Relaxed structures: Pd(111) on MoC(10−11) (tungsten carbide structure)

The metal film is strained to fit the substrate, and the learned potential PET-MAD placed it. DFT then relaxed the substrate's upper half and the film's two nearest planes, with the rest of the film rigid.

The substrate's slab alone (30 C and 30 Mo atoms), relaxed in r2SCAN+rVV10:
60
Lattice="-5.0894 2.7121 0 -3.917 -10.8484 0 0 0 27.7104" pbc="T T F"
C -8.002 -7.75 5.5
C -3.957 -7.75 5.5
C -5 -5.038 5.5
C -6.044 -2.326 5.5
C -1.998 -2.326 5.5
C -3.042 0.386 5.5
Mo -4.791 -9.629 5.747
Mo -5.835 -6.916 5.747
Mo -6.878 -4.204 5.747
Mo -2.832 -4.204 5.747
Mo -3.876 -1.492 5.747
Mo -4.92 1.22 5.747
C -5.784 -8.454 7.317
C -6.828 -5.742 7.317
C -2.782 -5.742 7.317
C -3.826 -3.03 7.317
C -4.869 -0.317 7.317
C -0.824 -0.317 7.317
Mo -7.829 -7.683 7.6
Mo -3.783 -7.683 7.6
Mo -4.826 -4.971 7.6
Mo -5.87 -2.259 7.6
Mo -1.824 -2.259 7.6
Mo -2.868 0.453 7.6
C -3.724 -9.217 9.179
C -4.767 -6.505 9.179
C -5.811 -3.793 9.179
C -1.765 -3.793 9.179
C -2.809 -1.081 9.179
C -3.853 1.631 9.179
Mo -5.727 -8.432 9.493
Mo -6.771 -5.72 9.493
Mo -2.725 -5.72 9.493
Mo -3.769 -3.007 9.493
Mo -4.812 -0.295 9.493
Mo -0.767 -0.295 9.493
C -6.719 -7.256 11.086
C -2.673 -7.256 11.086
C -3.717 -4.544 11.086
C -4.76 -1.832 11.086
C -0.715 -1.832 11.086
C -1.758 0.88 11.086
Mo -3.659 -9.193 11.363
Mo -4.703 -6.48 11.363
Mo -5.746 -3.768 11.363
Mo -1.701 -3.768 11.363
Mo -2.744 -1.056 11.363
Mo -3.788 1.656 11.363
C -8.696 -8.018 12.939
C -4.651 -8.018 12.939
C -5.694 -5.306 12.939
C -6.738 -2.594 12.939
C -2.692 -2.594 12.939
C -3.736 0.118 12.939
Mo -5.601 -9.94 13.156
Mo -6.644 -7.228 13.156
Mo -7.688 -4.516 13.156
Mo -3.642 -4.516 13.156
Mo -4.686 -1.804 13.156
Mo -5.729 0.909 13.156

The strained film alone (40 Pd atoms), relaxed in r2SCAN+rVV10:
40
Lattice="-5.0894 2.7121 0 -3.917 -10.8484 0 0 0 27.7104" pbc="T T F"
Pd -4.712 -8.387 15.46
Pd -7.256 -7.031 15.46
Pd -4.946 -5.675 15.46
Pd -7.491 -4.319 15.46
Pd -2.636 -4.319 15.46
Pd -5.181 -2.963 15.46
Pd -2.87 -1.607 15.46
Pd -5.415 -0.251 15.46
Pd -0.56 -0.251 15.46
Pd -3.105 1.105 15.46
Pd -5.457 -9.898 17.718
Pd -8.002 -8.542 17.718
Pd -3.147 -8.542 17.718
Pd -5.691 -7.186 17.718
Pd -3.381 -5.83 17.718
Pd -5.926 -4.474 17.718
Pd -3.616 -3.118 17.718
Pd -6.16 -1.762 17.718
Pd -1.306 -1.762 17.718
Pd -3.85 -0.406 17.718
Pd -3.885 -10.026 19.944
Pd -6.429 -8.67 19.944
Pd -4.119 -7.314 19.944
Pd -6.664 -5.958 19.944
Pd -4.354 -4.602 19.944
Pd -6.898 -3.245 19.944
Pd -2.043 -3.245 19.944
Pd -4.588 -1.889 19.944
Pd -2.278 -0.533 19.944
Pd -4.823 0.823 19.944
Pd -4.811 -8.67 22.191
Pd -7.356 -7.314 22.191
Pd -5.046 -5.958 22.191
Pd -7.59 -4.602 22.191
Pd -2.735 -4.602 22.191
Pd -5.28 -3.246 22.191
Pd -2.97 -1.889 22.191
Pd -5.515 -0.533 22.191
Pd -0.66 -0.533 22.191
Pd -3.204 0.823 22.191
